Relaxed structures: Imm2 Cu2GeTe3(010) on F-43m InP(100)

4 cells of Cu2GeTe3(010) on 6 of InP(100), with [001] along [001]; the film is strained by +3.1% and +0.0% in the plane and −0.9% along its normal. The learned potential PET-MAD placed the film on the substrate, for up to three pairs of terminations. DFT then relaxed up to 6 Å on each side of the interface, with the rest of the substrate held and the rest of the film rigid, and the same atoms of each slab alone.

The interface (16 Cu, 8 Ge, 48 In, 48 P and 24 Te atoms), relaxed in r2SCAN+rVV10:
144
Lattice="4.162 4.162 0 -12.4861 12.4861 0 0 0 50.4" pbc="T T F"
P 0.004 6.188 7.296
P -4.158 10.35 7.296
P -8.32 14.512 7.296
In -1.606 6.25 9.119
In 1.602 6.253 9.129
In -5.768 10.412 9.119
In -2.56 10.415 9.129
In -9.93 14.574 9.119
In -6.722 14.577 9.129
P -2.086 4.17 10.53
P 2.081 4.167 10.527
P -6.248 8.332 10.53
P -2.081 8.329 10.527
P -10.41 12.494 10.53
P -6.243 12.491 10.527
In -0.003 0.025 12.025
In -0.002 4.137 12.021
In -4.165 4.187 12.025
In -8.328 8.349 12.025
In -4.164 8.3 12.021
In -8.326 12.461 12.021
P 0 2.081 13.49
P -4.162 6.243 13.49
P 0 6.243 13.49
P -8.324 10.405 13.49
P -4.162 10.405 13.49
P -8.324 14.567 13.49
In -2.081 2.081 14.961
In 2.081 2.081 14.961
In -6.243 6.243 14.961
In -2.081 6.243 14.961
In -10.405 10.405 14.961
In -6.243 10.405 14.961
P -2.081 4.162 16.433
P 2.081 4.162 16.433
P -6.243 8.324 16.433
P -2.081 8.324 16.433
P -10.405 12.486 16.433
P -6.243 12.486 16.433
In 0 0 17.904
In -4.162 4.162 17.904
In 0 4.162 17.904
In -8.324 8.324 17.904
In -4.162 8.324 17.904
In -8.324 12.486 17.904
P 0 2.081 19.376
P -4.162 6.243 19.376
P 0 6.243 19.376
P -8.324 10.405 19.376
P -4.162 10.405 19.376
P -8.324 14.567 19.376
In -2.081 2.081 20.847
In 2.081 2.081 20.847
In -6.243 6.243 20.847
In -2.081 6.243 20.847
In -10.405 10.405 20.847
In -6.243 10.405 20.847
P -2.081 4.162 22.319
P 2.081 4.162 22.319
P -6.243 8.324 22.319
P -2.081 8.324 22.319
P -10.405 12.486 22.319
P -6.243 12.486 22.319
In 0 0 23.79
In -4.162 4.162 23.79
In 0 4.162 23.79
In -8.324 8.324 23.79
In -4.162 8.324 23.79
In -8.324 12.486 23.79
P 0 2.081 25.262
P -4.162 6.243 25.262
P 0 6.243 25.262
P -8.324 10.405 25.262
P -4.162 10.405 25.262
P -8.324 14.567 25.262
In 2.08 6.23 26.721
In -2.074 6.342 26.708
In -10.395 14.471 26.702
In -6.24 10.434 26.76
In -2.091 10.397 26.759
In -6.253 14.555 26.759
P 2.111 4.086 28.102
P -2.022 4.232 28.11
P -6.328 8.321 28.193
P -6.232 12.506 28.248
P -2.057 8.323 28.318
P -10.385 12.472 28.256
In 0.054 4.033 29.537
In -0.029 0.036 29.63
In -4.011 4.313 29.634
In -4.276 8.352 29.654
In -8.347 8.54 29.818
In -8.29 12.262 29.754
P -0.576 2.14 31.119
Te 1.061 6.146 31.331
P -4.407 6.286 31.288
P -8.213 10.441 31.452
Te -4.388 10.419 31.48
Te -8.563 14.557 31.584
Cu -10.285 10.315 32.263
Cu -0.11 0.348 32.399
Cu -4.148 4.225 32.414
Cu -2.105 9.846 32.438
Te -2.361 7.117 32.666
Ge -6.796 9.817 34.243
Ge -0.267 3.6 34.359
Ge -9.757 12.856 34.41
Te -6.26 6.951 34.694
Te -0.009 0.85 34.844
Te -3.159 3.914 34.776
Te -9.554 10.071 34.756
Ge -3.636 6.528 34.949
Te -5.79 10.647 36.699
Cu 2.993 3.803 36.834
Te 0.495 4.436 36.789
Cu -0.069 6.926 36.815
Cu -3.276 10.145 36.784
Te -8.876 13.803 36.787
Te -2.51 7.684 36.942
Cu -6.397 13.134 36.873
Te 0.035 0.86 38.74
Te -3.086 3.981 38.74
Te -6.208 7.103 38.74
Te -9.329 10.224 38.74
Cu -0.593 3.353 38.83
Cu -3.714 6.474 38.83
Cu -6.836 9.595 38.83
Cu -9.957 12.717 38.83
Ge 3.174 3.988 40.911
Te 0.492 4.428 40.894
Ge 0.052 7.11 40.911
Te -2.629 7.55 40.894
Ge -3.069 10.231 40.911
Te -5.751 10.671 40.894
Ge -6.191 13.353 40.911
Te -8.873 13.793 40.894
Cu -0.895 3.039 42.455
Cu -4.017 6.161 42.455
Cu -7.138 9.283 42.455
Cu -10.26 12.404 42.455
Te -0.064 0.752 43.123
Te -3.185 3.874 43.123
Te -6.306 6.995 43.123
Te -9.428 10.117 43.123

The strained slab of Imm2 Cu2GeTe3(010) alone (16 Cu, 8 Ge and 24 Te atoms), relaxed in r2SCAN+rVV10:
48
Lattice="4.162 4.162 0 -12.4861 12.4861 0 0 0 24" pbc="T T F"
Te 0.46 4.409 6.694
Te -2.662 7.53 6.694
Te -5.783 10.652 6.694
Te -8.905 13.773 6.694
Cu 2.741 3.569 7.331
Cu -0.38 6.69 7.33
Cu -3.502 9.812 7.33
Cu -6.623 12.933 7.33
Te -0.054 0.774 8.907
Ge -0.49 3.46 8.89
Te -3.176 3.896 8.906
Ge -3.612 6.582 8.889
Te -6.298 7.017 8.906
Ge -6.733 9.703 8.889
Te -9.419 10.139 8.906
Ge -9.855 12.825 8.889
Cu 3.035 3.867 10.979
Cu -0.086 6.989 10.979
Cu -3.208 10.11 10.979
Cu -6.329 13.232 10.979
Te 0.546 4.5 11.068
Te -2.575 7.621 11.068
Te -5.697 10.743 11.068
Te -8.818 13.864 11.068
Te 0.022 0.859 12.959
Cu -0.606 3.352 13.05
Te -3.099 3.981 12.959
Cu -3.727 6.473 13.05
Te -6.221 7.102 12.959
Cu -6.849 9.595 13.05
Te -9.342 10.224 12.959
Cu -9.97 12.716 13.05
Ge 3.161 3.988 15.131
Te 0.479 4.428 15.113
Ge 0.039 7.109 15.131
Te -2.643 7.549 15.113
Ge -3.082 10.231 15.131
Te -5.764 10.671 15.113
Ge -6.204 13.352 15.131
Te -8.886 13.792 15.113
Cu -0.909 3.039 16.674
Cu -4.03 6.16 16.674
Cu -7.152 9.282 16.674
Cu -10.273 12.403 16.674
Te -0.077 0.752 17.343
Te -3.198 3.873 17.343
Te -6.32 6.995 17.343
Te -9.441 10.116 17.343

The interface (16 Cu, 8 Ge, 48 In, 48 P and 24 Te atoms), relaxed in r2SCAN+rVV10:
144
Lattice="4.162 4.162 0 -12.4861 12.4861 0 0 0 48" pbc="T T F"
In -0.001 0.005 7.032
In -4.163 4.167 7.032
In -8.325 8.329 7.032
P 0.001 2.387 7.24
P 0.001 5.946 7.237
P -4.161 6.549 7.24
P -4.161 10.108 7.237
P -8.323 10.711 7.24
P -8.323 14.27 7.237
In 2.082 2.08 8.793
In -2.08 6.242 8.793
In 2.078 6.243 8.793
In -6.242 10.404 8.793
In -2.084 10.405 8.793
In -6.246 14.567 8.793
P -2.088 4.161 10.281
P 2.088 4.16 10.281
P -6.25 8.323 10.281
P -2.074 8.322 10.281
P -10.412 12.485 10.281
P -6.236 12.485 10.281
In 0 0 11.744
In -4.162 4.162 11.744
In 0 4.162 11.744
In -8.324 8.324 11.744
In -4.162 8.324 11.744
In -8.324 12.486 11.744
P 0 2.081 13.216
P -4.162 6.243 13.216
P 0 6.243 13.216
P -8.324 10.405 13.216
P -4.162 10.405 13.216
P -8.324 14.567 13.216
In -2.081 2.081 14.687
In 2.081 2.081 14.687
In -6.243 6.243 14.687
In -2.081 6.243 14.687
In -10.405 10.405 14.687
In -6.243 10.405 14.687
P -2.081 4.162 16.159
P 2.081 4.162 16.159
P -6.243 8.324 16.159
P -2.081 8.324 16.159
P -10.405 12.486 16.159
P -6.243 12.486 16.159
In 0 0 17.63
In -4.162 4.162 17.63
In 0 4.162 17.63
In -8.324 8.324 17.63
In -4.162 8.324 17.63
In -8.324 12.486 17.63
P 0 2.081 19.102
P -4.162 6.243 19.102
P 0 6.243 19.102
P -8.324 10.405 19.102
P -4.162 10.405 19.102
P -8.324 14.567 19.102
In -2.081 2.081 20.573
In 2.081 2.081 20.573
In -6.243 6.243 20.573
In -2.081 6.243 20.573
In -10.405 10.405 20.573
In -6.243 10.405 20.573
P -2.081 4.162 22.045
P 2.081 4.162 22.045
P -6.243 8.324 22.045
P -2.081 8.324 22.045
P -10.405 12.486 22.045
P -6.243 12.486 22.045
In 0 0 23.516
In -4.162 4.162 23.516
In 0 4.162 23.516
In -8.324 8.324 23.516
In -4.162 8.324 23.516
In -8.324 12.486 23.516
P -4.08 10.394 24.929
P -0.101 6.235 24.958
P -4.161 6.251 24.994
P -8.301 10.413 24.953
P -8.32 14.566 25.013
P 0.013 2.097 25.07
In -6.167 10.295 26.338
In -2.204 2.221 26.376
In -10.354 10.367 26.439
In -6.228 6.292 26.503
In -2.129 6.361 26.538
In -10.352 14.426 26.552
P -5.914 12.374 27.734
P 2.03 4.25 27.852
P -2.486 4.21 27.952
P -6.303 8.373 27.969
P -1.984 8.413 28.01
P -10.453 12.36 28.099
In -8.107 12.46 28.823
Cu -4.094 12.195 28.935
In -0.189 4.026 28.957
Cu -4.3 4.526 29.302
In -4.155 8.412 29.308
Te -0.957 1.076 29.838
Cu -11.283 12.297 30.215
Cu -2.292 3.268 30.312
Te -0.403 6.414 30.538
Te -3.857 10.697 30.95
Te -7.093 13.999 30.879
Te -4.571 6.281 31.248
Ge 1.135 3.724 32.255
Ge -2.148 6.246 32.47
Te -7.974 10.398 32.469
Te -11.013 13.398 32.573
Te -1.607 3.67 32.748
Ge -5.414 9.484 32.811
Ge -8.412 12.975 32.82
Te -1.225 7.654 34.606
Cu -8.998 9.333 34.567
Cu -12.161 12.358 34.642
Te 1.97 4.501 34.682
Cu 1.263 6.98 34.805
Te -4.37 10.96 34.76
Te -7.33 14.056 34.882
Cu -2.038 10.022 35.039
Te -1.661 4.112 36.641
Te -4.782 7.234 36.641
Te -7.904 10.355 36.641
Te -11.026 13.477 36.641
Cu 0.832 3.484 36.731
Cu -2.29 6.606 36.731
Cu -5.411 9.727 36.731
Cu -8.533 12.849 36.731
Ge -2.695 3.089 38.812
Te 1.907 4.569 38.794
Ge -5.816 6.21 38.812
Te -1.214 7.691 38.794
Ge -8.938 9.332 38.812
Te -4.336 10.812 38.794
Ge -12.059 12.453 38.812
Te -7.457 13.934 38.794
Cu 0.519 3.182 40.356
Cu -2.603 6.303 40.356
Cu -5.724 9.425 40.356
Cu -8.846 12.546 40.356
Te -1.768 4.013 41.024
Te -4.89 7.135 41.024
Te -8.011 10.257 41.024
Te -11.133 13.378 41.024
